Relaxed point defects in MgAl6O10 (Cm)

Each is one defect in a periodic cell, named by the atoms that it adds and removes. Nearby atoms may have rearranged, and its site needn't be the most stable one. Unless it was free, the lattice is the bulk crystal's, which may come from another functional.

One interstitial Na atom (Al72Mg12NaO120, atomic moments summing to 0.5 μB), loosely relaxed in r2SCAN:
205
Lattice="9.7719 0 0.0044 4.886 8.5015 0.0022 -3.3995 0 22.871" pbc="T T T"
O 1.809 0 0.7
O 4.011 1.27 0.701
O 8.891 1.559 0.704
O 6.692 2.828 0.704
O 8.889 4.104 0.7
O 4.006 4.396 0.693
O 11.58 5.669 0.701
O 4.005 6.94 0.697
O 8.894 7.227 0.704
O 1.647 2.836 0.798
O 6.532 5.666 0.802
O 11.419 8.497 0.811
Al 2.462 1.417 1.76
Al 7.346 1.413 1.771
Al 9.785 2.835 1.763
Al 7.342 4.245 1.763
Al 2.46 4.255 1.758
Al 4.896 5.667 1.758
Al 7.344 7.086 1.764
Al 12.232 7.079 1.771
Al 9.788 8.496 1.772
O 3.271 -0.001 2.776
O 8.154 2.831 2.777
O 3.27 5.667 2.772
O 5.809 1.245 2.92
O 0.921 1.584 2.9
O 3.099 2.838 2.9
O 10.69 4.102 2.903
O 5.796 4.405 2.902
O 7.971 5.666 2.907
O 5.797 6.929 2.902
O 10.693 7.233 2.922
O 12.869 8.494 2.921
Mg 0.026 0.011 3.498
Mg 4.911 2.822 3.499
Mg 9.777 5.666 3.513
Al 1.647 2.849 4.081
Al 6.511 5.667 4.082
Al 11.422 8.484 4.115
Mg 3.274 0.007 4.684
Mg 8.141 2.814 4.686
Mg 3.262 5.678 4.687
O 7.256 1.233 5.407
O 2.368 1.594 5.362
O 9.961 2.868 5.368
O 2.374 4.101 5.372
O 7.233 4.399 5.367
O 5.068 5.668 5.373
O 7.232 6.937 5.368
O 12.146 7.237 5.425
O 9.969 8.466 5.407
O 0.052 0.064 5.451
O 4.947 2.765 5.454
O 9.722 5.672 5.476
Al 0.828 1.455 6.415
Al 3.298 2.824 6.416
Al 5.69 4.222 6.409
Al 10.594 4.275 6.415
Al 8.109 5.668 6.409
Al 5.692 7.116 6.41
Al 8.179 0.011 6.483
Al 5.721 1.37 6.466
Al 10.6 7.067 6.474
O 4.112 1.444 7.498
O 9.032 1.412 7.513
O 1.629 2.862 7.519
O 4.241 3.95 7.482
O 11.082 5.645 7.525
O 6.512 5.664 7.505
O 4.28 7.398 7.505
O 1.609 0.065 7.561
O 6.476 2.792 7.569
O 8.933 4.326 7.567
O 8.93 6.99 7.568
O 11.4 8.479 7.625
Al 3.294 0.014 8.191
Al 8.158 2.81 8.199
Na 3.307 5.689 8.199
Al 9.731 5.646 8.725
Al 4.944 2.861 8.78
Al 5.004 8.498 8.807
Al 1.576 2.837 9.33
Al 6.413 5.658 9.311
Al 6.464 0.033 9.593
O 0.667 1.429 9.82
O 5.437 1.479 9.795
O 5.493 4.267 9.823
O 5.537 7.065 9.839
O -1.459 0.002 9.873
O 8.263 2.848 9.931
O 3.285 2.872 9.9
O 10.498 4.348 9.927
O 8.167 5.639 9.892
O 10.435 6.89 9.909
O 8.229 8.477 9.925
O 3.208 5.666 10.283
Al 3.987 1.433 11.01
Al 8.933 1.404 11.027
Al 4.109 4.239 11.046
Al 8.807 4.206 11.013
Al 4.124 7.091 11.047
Al 8.788 7.119 11.006
Al 11.359 5.672 11.068
O 4.621 -0.001 12.133
O -0.134 2.859 12.112
O 4.642 2.852 12.126
O 9.724 5.663 12.057
O 4.667 8.467 12.137
O 2.468 1.414 12.164
O 7.462 1.489 12.193
O 2.374 4.32 12.188
O 7.431 4.275 12.204
O 4.776 5.642 12.208
O 2.419 6.924 12.224
O 7.392 7.052 12.19
Al 6.463 0.049 12.472
Al 1.57 2.799 12.72
Al 6.497 5.657 12.747
Al 3.039 0.007 13.203
Al 7.979 2.846 13.235
Al 3.167 5.642 13.327
Al -0.155 0.007 13.89
Al 4.753 2.806 13.882
Al 9.651 5.675 13.902
O 6.41 0.005 14.416
O 3.875 1.285 14.433
O -0.969 1.563 14.446
O 6.513 2.853 14.41
O 8.799 4.139 14.437
O 1.636 5.643 14.437
O 8.77 7.193 14.425
O 6.495 8.493 14.414
O 1.523 2.829 14.519
O 3.898 4.348 14.454
O 6.406 5.661 14.543
O 3.908 6.95 14.454
Al 7.2 1.385 15.598
Al -0.082 2.83 15.645
Al 2.309 7.12 15.614
Al 9.691 8.5 15.579
Al 2.318 1.437 15.651
Al 2.313 4.212 15.675
Al 7.205 4.278 15.662
Al 4.814 5.664 15.684
Al 7.206 7.054 15.656
O -1.737 0.002 16.44
O 5.587 1.411 16.437
O 10.469 7.087 16.446
O 0.701 1.408 16.481
O 3.157 2.823 16.483
O 5.587 4.234 16.495
O 0.695 4.252 16.489
O 8.045 5.666 16.484
O 5.588 7.093 16.493
O 8.02 2.831 16.58
O 3.138 5.667 16.589
O 8.027 8.495 16.577
Al -0.122 0.003 17.162
Al 4.785 2.809 17.164
Al 9.671 5.679 17.165
Al 8.019 2.831 18.458
Al 3.134 5.667 18.465
Al 8.024 8.498 18.456
O 4.769 2.825 18.929
O 9.656 5.671 18.93
O 4.761 8.5 18.93
O 2.318 1.419 19.021
O 7.203 1.407 19.022
O -0.115 2.831 19.023
O 2.318 4.24 19.021
O 7.204 4.255 19.024
O 4.773 5.665 19.026
O 2.317 7.093 19.02
O 7.204 7.076 19.023
O 9.661 8.5 19.025
Al -1.781 -0.001 19.958
Al 0.707 1.441 19.959
Al 5.594 1.387 19.964
Al 3.105 2.829 19.956
Al 0.707 4.222 19.958
Al 5.594 4.274 19.962
Al 7.991 5.667 19.958
Al 5.593 7.057 19.962
Al 10.479 7.111 19.965
O 1.505 2.831 20.949
O 6.391 5.665 20.952
O 11.278 8.5 20.956
O -0.838 1.242 21.108
O 4.046 1.587 21.11
O 6.194 2.831 21.11
O 4.047 4.072 21.108
O 8.933 4.425 21.107
O 1.31 5.667 21.105
O 8.933 6.91 21.109
O 4.047 7.257 21.109
O 6.194 8.499 21.109
Mg 8.024 2.835 21.689
Mg 3.138 5.665 21.689
Mg 8.023 8.499 21.694
Al 4.76 2.83 22.296
Al 9.647 5.668 22.295
Al 4.763 8.5 22.296
Mg 1.5 2.832 22.858
Mg 6.386 5.666 22.862
Mg 1.501 8.501 22.861

One interstitial Na atom (Al192Mg32NaO320, charge +1), relaxed in r2SCAN:
545
Lattice="-9.7719 -11.3353 -0.0044 -9.7719 11.3353 -0.0044 3.3995 0 -22.871" pbc="T T T"
Mg -11.255 -2.83 -22.87
Mg -1.475 -2.833 -22.866
Mg -16.137 -0.004 -22.873
Mg -6.366 0.006 -22.869
Mg -11.247 2.835 -22.871
Mg -1.483 2.832 -22.865
Mg -6.364 5.669 -22.873
Mg -6.366 -5.667 -22.818
O -7.258 -9.78 -22.136
O -7.26 -7.235 -22.133
O -4.564 -5.667 -22.127
O -12.14 -4.394 -22.148
O -2.364 -4.393 -22.133
O -7.26 -4.098 -22.133
O -9.463 -2.827 -22.132
O 0.315 -2.834 -22.138
O -7.258 -1.553 -22.136
O -12.143 -1.269 -22.147
O -2.372 -1.275 -22.143
O -14.345 0.004 -22.145
O -4.573 -0.002 -22.14
O -12.144 1.277 -22.147
O -2.371 1.271 -22.143
O -7.257 1.563 -22.145
O -9.457 2.836 -22.142
O 0.309 2.829 -22.128
O -7.255 4.109 -22.147
O -12.136 4.395 -22.137
O -2.368 4.396 -22.143
O -4.571 5.669 -22.142
O -7.255 7.228 -22.147
O -7.257 9.774 -22.145
O -4.73 -8.499 -22.028
O -9.613 -5.667 -22.031
O -4.73 -2.835 -22.028
O -9.616 0.003 -22.039
O 0.156 -0.001 -22.034
O -4.728 2.834 -22.04
O -9.615 5.669 -22.039
O -4.728 8.503 -22.04
Al -6.365 -8.505 -21.075
Al -8.805 -7.089 -21.076
Al -3.912 -7.082 -21.073
Al -11.252 -5.666 -21.087
Al -3.912 -4.251 -21.073
Al -8.805 -4.244 -21.077
Al -6.365 -2.828 -21.075
Al -13.689 -1.412 -21.091
Al -8.805 -1.412 -21.077
Al -3.916 -1.412 -21.082
Al 0.97 -1.422 -21.083
Al -11.251 0.004 -21.089
Al -1.479 -0.002 -21.085
Al -13.688 1.414 -21.086
Al -8.802 1.424 -21.087
Al -3.917 1.414 -21.087
Al 0.967 1.414 -21.072
Al -6.363 2.836 -21.089
Al -8.799 4.25 -21.088
Al -3.916 4.254 -21.088
Al -11.243 5.669 -21.078
Al -8.799 7.088 -21.088
Al -3.916 7.083 -21.088
Al -6.363 8.501 -21.089
O -7.994 -8.505 -20.067
O -3.101 -5.667 -20.063
O -7.993 -2.829 -20.066
O -12.878 0.002 -20.076
O -3.106 0 -20.071
O -7.99 2.836 -20.074
O -3.105 5.669 -20.073
O -7.99 8.501 -20.074
O -5.458 -9.762 -19.922
O -5.458 -7.24 -19.921
O -10.345 -6.928 -19.925
O -8.161 -5.667 -19.924
O -10.345 -4.405 -19.925
O -5.458 -4.094 -19.921
O -13.048 -2.832 -19.933
O -3.276 -2.832 -19.921
O -5.458 -1.571 -19.922
O -10.346 -1.256 -19.926
O -0.573 -1.263 -19.925
O -8.164 0.005 -19.926
O 1.608 -0.003 -19.921
O -10.345 1.265 -19.929
O -0.574 1.258 -19.922
O -5.458 1.574 -19.929
O -13.048 2.834 -19.926
O -3.276 2.834 -19.929
O -5.457 4.096 -19.929
O -10.34 4.408 -19.925
O -8.16 5.669 -19.928
O -10.34 6.93 -19.925
O -5.457 7.242 -19.929
O -5.458 9.763 -19.929
Mg -6.354 -5.667 -19.314
Mg -11.241 -2.831 -19.326
Mg -1.466 -2.834 -19.317
Mg -16.126 -0.002 -19.327
Mg -6.354 0.004 -19.322
Mg -11.238 2.836 -19.322
Mg -1.469 2.833 -19.322
Mg -6.352 5.669 -19.325
Al -4.729 -8.502 -18.752
Al -9.617 -5.667 -18.757
Al -4.729 -2.832 -18.752
Al -9.618 0.005 -18.757
Al 0.154 -0.003 -18.753
Al -4.73 2.835 -18.76
Al -9.612 5.669 -18.756
Al -4.73 8.502 -18.76
Mg -7.993 -8.503 -18.167
Mg -3.105 -5.667 -18.163
Mg -7.993 -2.83 -18.167
Mg -12.879 0.001 -18.175
Mg -3.107 0.001 -18.171
Mg -7.993 2.836 -18.173
Mg -3.107 5.669 -18.173
Mg -7.993 8.501 -18.174
O -6.183 -8.501 -17.46
O -4.005 -7.24 -17.455
O -8.89 -6.928 -17.46
O -11.07 -5.667 -17.466
O -8.89 -4.405 -17.46
O -4.005 -4.093 -17.455
O -6.183 -2.832 -17.46
O -13.777 -1.572 -17.464
O -4.004 -1.571 -17.456
O -8.892 -1.257 -17.459
O 0.88 -1.263 -17.455
O -11.07 0.004 -17.464
O -1.298 -0.001 -17.459
O -8.892 1.265 -17.459
O 0.88 1.259 -17.455
O -13.776 1.574 -17.46
O -4.005 1.574 -17.46
O -6.183 2.835 -17.465
O -4.005 4.096 -17.46
O -8.89 4.408 -17.458
O -11.068 5.669 -17.462
O -8.89 6.93 -17.458
O -4.005 7.241 -17.46
O -6.183 8.502 -17.465
O -6.345 -5.666 -17.32
O -11.232 -2.831 -17.327
O -1.46 -2.834 -17.319
O -16.118 0 -17.328
O -6.346 0.002 -17.324
O -11.232 2.836 -17.323
O -1.46 2.833 -17.323
O -6.347 5.669 -17.325
Al -10.43 -7.073 -16.408
Al -5.543 -7.096 -16.401
Al -7.995 -5.666 -16.396
Al -10.43 -4.26 -16.408
Al -5.542 -4.237 -16.401
Al -12.881 -2.832 -16.401
Al -3.108 -2.832 -16.391
Al -15.315 -1.429 -16.409
Al -10.43 -1.402 -16.406
Al -5.543 -1.426 -16.402
Al -0.657 -1.406 -16.399
Al -7.995 0.003 -16.396
Al 1.777 -0.001 -16.392
Al -15.315 1.428 -16.407
Al -10.429 1.408 -16.403
Al -5.543 1.431 -16.405
Al -0.658 1.405 -16.402
Al -12.88 2.835 -16.395
Al -3.109 2.835 -16.396
Al -5.544 4.241 -16.406
Al -10.428 4.264 -16.402
Al -7.994 5.669 -16.395
Al -10.429 7.074 -16.402
Al -5.544 7.097 -16.406
O -7.135 -10.001 -15.313
O -9.692 -8.501 -15.273
O -7.136 -7.002 -15.313
O -9.618 -5.666 -15.324
O -4.805 -5.666 -15.267
O -7.136 -4.331 -15.313
O -12.021 -4.167 -15.318
O -2.25 -4.167 -15.307
O -14.504 -2.834 -15.323
O -9.692 -2.832 -15.272
O -4.731 -2.831 -15.315
O -12.022 -1.498 -15.316
O -2.249 -1.498 -15.308
O -7.135 -1.332 -15.313
O -14.578 -0.001 -15.273
O -9.617 0.002 -15.318
O -4.806 0.003 -15.269
O 0.155 0 -15.314
O -7.135 1.338 -15.312
O -12.021 1.501 -15.312
O -2.25 1.5 -15.312
O -14.503 2.834 -15.32
O -9.692 2.836 -15.268
O -4.732 2.836 -15.319
O -12.022 4.17 -15.311
O -2.249 4.169 -15.314
O -7.135 4.334 -15.312
O -9.617 5.669 -15.316
O -4.807 5.669 -15.271
O -7.135 7.003 -15.312
O -9.692 8.502 -15.268
O -7.135 10 -15.312
Al -7.953 -8.503 -14.617
Al -3.066 -5.666 -14.607
Al -7.953 -2.83 -14.617
Al -12.839 0.001 -14.616
Al -3.067 0.002 -14.612
Al -7.953 2.837 -14.612
Al -3.069 5.669 -14.62
Al -7.953 8.501 -14.612
Al -6.266 -5.666 -13.98
Al -11.153 -2.83 -13.983
Al -1.381 -2.833 -13.971
Al -16.038 -0.003 -13.983
Al -6.266 0.006 -13.978
Al -11.153 2.836 -13.976
Al -1.381 2.833 -13.979
Al -6.269 5.669 -13.977
Al -9.69 -5.666 -13.479
Al -14.577 -2.835 -13.473
Al -4.802 -2.829 -13.466
Al -9.689 0.003 -13.468
Al 0.083 0 -13.464
Al -14.574 2.833 -13.47
Al -4.805 2.838 -13.469
Al -9.689 5.669 -13.464
O -10.619 -7.08 -13.036
O -5.731 -7.086 -13.031
O -7.935 -5.666 -12.999
O -10.619 -4.252 -13.036
O -5.731 -4.246 -13.031
O -12.82 -2.832 -13
O -3.048 -2.832 -12.988
O -15.503 -1.42 -13.031
O -10.618 -1.413 -13.033
O -5.73 -1.413 -13.03
O -0.846 -1.414 -13.023
O -7.932 0.005 -12.994
O 1.84 -0.002 -12.99
O -15.502 1.416 -13.034
O -10.618 1.417 -13.027
O -5.731 1.423 -13.027
O -0.847 1.416 -13.028
O -12.82 2.835 -12.992
O -3.049 2.835 -12.996
O -10.619 4.254 -13.026
O -5.733 4.252 -13.028
O -7.934 5.669 -12.99
O -10.619 7.084 -13.026
O -5.733 7.087 -13.028
O -7.919 -8.504 -12.9
O -3.037 -5.666 -12.89
O -7.919 -2.828 -12.9
O -12.808 0.003 -12.898
O -3.036 0.001 -12.894
O -7.922 2.837 -12.895
O -3.04 5.669 -12.903
O -7.922 8.501 -12.895
Al -7.238 -9.923 -11.818
Al -7.24 -7.088 -11.823
Al -2.357 -4.251 -11.806
Al -12.135 -4.249 -11.826
Al -7.239 -4.245 -11.823
Al -12.131 -1.411 -11.818
Al -7.238 -1.409 -11.818
Al -2.357 -1.415 -11.807
Al -12.128 1.418 -11.811
Al -7.244 1.423 -11.81
Al -2.359 1.414 -11.814
Al -12.129 4.254 -11.81
Al -7.244 4.252 -11.809
Al -2.363 4.252 -11.822
Al -7.244 7.086 -11.809
Al -7.244 9.915 -11.81
O -6.573 -5.666 -10.786
O -11.459 -2.834 -10.787
O -1.688 -2.832 -10.767
O -16.344 -0.001 -10.776
O -6.572 0.004 -10.772
O -11.46 2.835 -10.772
O -1.687 2.837 -10.783
O -6.57 5.669 -10.77
O -8.766 -9.926 -10.706
O -6.53 -8.504 -10.735
O -8.764 -7.088 -10.711
O -11.425 -5.666 -10.746
O -13.66 -4.245 -10.711
O -8.764 -4.244 -10.711
O -3.882 -4.249 -10.692
O -6.53 -2.829 -10.735
O -13.65 -1.416 -10.698
O -8.766 -1.406 -10.706
O -3.881 -1.414 -10.694
O -11.417 0.001 -10.732
O -1.645 0.002 -10.727
O -13.653 1.417 -10.699
O -8.766 1.422 -10.696
O -3.878 1.419 -10.693
O -6.532 2.836 -10.728
O -3.888 4.247 -10.707
O -13.654 4.253 -10.697
O -8.766 4.254 -10.693
O -11.418 5.669 -10.728
O -8.766 7.085 -10.694
O -6.532 8.502 -10.729
O -8.766 9.916 -10.696
Al -9.674 -5.666 -10.221
Al -14.562 -2.829 -10.178
Al -4.783 -2.83 -10.171
Al -9.672 0.008 -10.175
Al 0.1 -0.005 -10.17
Al -14.555 2.833 -10.175
Al -4.79 2.832 -10.173
Al -9.672 5.669 -10.169
Al -8.232 -8.514 -9.687
Al -13.152 -5.666 -9.691
Al -8.232 -2.818 -9.687
Al -13.126 0.002 -9.664
Al -3.354 0 -9.659
Al -8.24 2.837 -9.658
Al -13.122 5.669 -9.662
Al -8.241 8.501 -9.658
Al -6.538 -5.666 -9.033
Al -11.446 -2.822 -9.034
Al -1.667 -2.833 -9.008
Al -16.324 -0.002 -9.017
Al -6.552 0.005 -9.012
Al -11.439 2.836 -9.012
Al -1.674 2.825 -9.029
Al -6.56 5.669 -9.01
O -9.677 -8.497 -8.478
O -7.395 -7.21 -8.45
O -4.793 -5.666 -8.455
O -12.29 -4.373 -8.454
O -7.395 -4.123 -8.45
O -9.677 -2.836 -8.478
O -14.564 0 -8.457
O -4.792 0.003 -8.453
O -9.678 2.834 -8.453
O -4.792 5.669 -8.455
O -9.678 8.504 -8.453
O -7.401 -9.789 -8.43
O -9.771 -5.666 -8.406
O -14.653 -2.835 -8.365
O -4.885 -2.831 -8.36
O -7.401 -1.543 -8.43
O -12.284 -1.29 -8.432
O -2.514 -1.288 -8.426
O -9.767 -0.002 -8.362
O 0.005 0.004 -8.358
O -12.286 1.291 -8.43
O -2.512 1.293 -8.427
O -7.399 1.545 -8.426
O -14.657 2.834 -8.364
O -4.881 2.837 -8.361
O -7.4 4.126 -8.425
O -12.287 4.378 -8.429
O -2.518 4.376 -8.449
O -9.77 5.669 -8.359
O -12.287 6.96 -8.429
O -7.4 7.213 -8.425
O -7.399 9.793 -8.426
Al -11.407 -5.666 -7.358
Al -6.485 -8.507 -7.256
Al -8.96 -7.082 -7.34
Al -8.961 -4.251 -7.341
Al -6.485 -2.826 -7.255
Al -11.376 0.004 -7.256
Al -1.604 -0.001 -7.252
Al -11.376 5.669 -7.252
Al -6.493 8.501 -7.25
Al -8.968 -9.956 -7.235
Al -13.868 -4.219 -7.239
Al -4.085 -4.218 -7.231
Al -13.861 -1.445 -7.237
Al -8.968 -1.377 -7.235
Al -4.087 -1.443 -7.229
Al -13.859 1.446 -7.233
Al -8.973 1.391 -7.23
Al -4.089 1.448 -7.232
Al -6.493 2.837 -7.25
Al -13.857 4.22 -7.235
Al -4.097 4.222 -7.234
Al -8.976 4.282 -7.229
Al -8.976 7.056 -7.229
Al -8.973 9.947 -7.23
O -10.59 -7.083 -6.439
O -5.711 -7.084 -6.395
O -8.143 -5.667 -6.438
O -10.59 -4.25 -6.439
O -5.711 -4.248 -6.395
O -13.023 -2.838 -6.396
O -3.255 -2.83 -6.384
O -15.475 -1.42 -6.393
O -10.587 -1.421 -6.398
O -5.707 -1.414 -6.389
O -0.819 -1.413 -6.387
O -17.91 0.001 -6.389
O -8.138 0.001 -6.385
O -15.479 1.416 -6.393
O -10.591 1.416 -6.391
O -5.703 1.422 -6.388
O -0.815 1.423 -6.394
O -13.027 2.833 -6.389
O -3.251 2.841 -6.391
O -10.594 4.251 -6.391
O -5.704 4.254 -6.387
O -8.142 5.669 -6.386
O -10.594 7.087 -6.391
O -5.704 7.083 -6.387
O -8.165 -8.485 -6.287
O -13.024 -5.666 -6.289
O -8.165 -2.848 -6.287
O -13.04 -0.003 -6.284
O -3.269 0.005 -6.28
O -8.156 2.835 -6.28
O -13.047 5.669 -6.284
O -8.156 8.503 -6.28
Al -6.5 -5.667 -5.716
Al -11.403 -2.822 -5.717
Al -1.625 -2.831 -5.71
Al -16.28 -0.004 -5.715
Al -6.508 0.006 -5.71
Al -11.397 2.834 -5.714
Al -1.631 2.824 -5.712
Al -6.515 5.669 -5.709
Na -9.776 -5.666 -5.074
Al -8.136 -8.511 -4.41
Al -13.045 -5.667 -4.411
Al -8.136 -2.822 -4.41
Al -13.029 0.004 -4.418
Al -3.257 -0.002 -4.413
Al -8.142 2.834 -4.414
Al -13.024 5.669 -4.418
Al -8.142 8.503 -4.414
O -11.385 -8.481 -3.928
O -6.533 -5.667 -3.927
O -11.385 -2.852 -3.928
O -16.282 0.004 -3.935
O -6.51 -0.002 -3.93
O -11.396 2.834 -3.934
O -6.505 5.669 -3.929
O -11.396 8.504 -3.934
O -8.96 -9.918 -3.823
O -8.951 -7.09 -3.764
O -11.411 -5.667 -3.759
O -13.837 -4.242 -3.824
O -8.95 -4.244 -3.764
O -4.071 -4.248 -3.828
O -16.279 -2.831 -3.827
O -6.509 -2.839 -3.818
O -13.839 -1.42 -3.831
O -8.96 -1.415 -3.823
O -4.07 -1.422 -3.827
O -11.395 -0.002 -3.828
O -1.623 0.004 -3.823
O -13.842 1.424 -3.831
O -8.955 1.412 -3.828
O -4.067 1.422 -3.827
O -16.281 2.841 -3.823
O -6.507 2.833 -3.823
O -13.843 4.25 -3.833
O -4.065 4.244 -3.82
O -8.953 4.255 -3.828
O -11.393 5.669 -3.827
O -8.953 7.082 -3.828
O -8.955 9.925 -3.828
Al -15.458 -4.222 -2.901
Al -5.672 -4.222 -2.896
Al -13.062 -2.825 -2.9
Al -3.28 -2.833 -2.901
Al -15.455 -1.44 -2.904
Al -10.571 -1.38 -2.898
Al -5.679 -1.44 -2.898
Al -0.796 -1.393 -2.899
Al -17.94 -0.002 -2.904
Al -8.168 0.005 -2.9
Al -15.451 1.442 -2.902
Al -10.568 1.395 -2.903
Al -5.683 1.442 -2.9
Al -0.799 1.382 -2.893
Al -13.052 2.835 -2.906
Al -3.29 2.827 -2.895
Al -15.444 4.224 -2.9
Al -5.686 4.224 -2.897
Al -10.566 4.278 -2.904
Al -8.17 5.669 -2.903
Al -10.566 7.059 -2.904
Al -10.585 -7.087 -2.797
Al -8.135 -5.667 -2.798
Al -10.585 -4.246 -2.797
O -9.77 -5.667 -1.857
O -14.655 -2.831 -1.905
O -4.883 -2.833 -1.902
O -9.77 0.001 -1.904
O 0.002 0.001 -1.899
O -14.654 2.835 -1.906
O -4.884 2.833 -1.901
O -9.769 5.669 -1.906
O -9.965 -8.509 -1.714
O -12.119 -7.265 -1.71
O -7.217 -6.911 -1.71
O -5.076 -5.667 -1.741
O -7.217 -4.422 -1.71
O -12.119 -4.068 -1.711
O -9.966 -2.824 -1.714
O -12.112 -1.59 -1.741
O -2.339 -1.591 -1.738
O -16.997 -1.24 -1.743
O -7.225 -1.24 -1.74
O -14.85 0.001 -1.745
O -5.078 0.001 -1.741
O -16.997 1.243 -1.744
O -7.225 1.242 -1.738
O -12.111 1.593 -1.743
O -2.34 1.592 -1.737
O -9.964 2.835 -1.745
O -12.112 4.076 -1.743
O -7.225 4.427 -1.739
O -5.078 5.669 -1.742
O -7.225 6.91 -1.739
O -12.112 7.262 -1.743
O -9.964 8.503 -1.745
Mg -8.128 -8.511 -1.151
Mg -13.032 -5.667 -1.154
Mg -8.128 -2.822 -1.152
Mg -13.021 0.005 -1.173
Mg -3.249 -0.003 -1.169
Mg -8.135 2.836 -1.175
Mg -13.014 5.669 -1.174
Mg -8.135 8.502 -1.175
Al -16.279 0.001 -0.566
Al -6.507 0.001 -0.561
Al -11.393 2.836 -0.566
Al -6.508 5.669 -0.562
Al -11.393 8.501 -0.566
Al -11.405 -8.521 -0.537
Al -6.484 -5.667 -0.534
Al -11.405 -2.813 -0.537
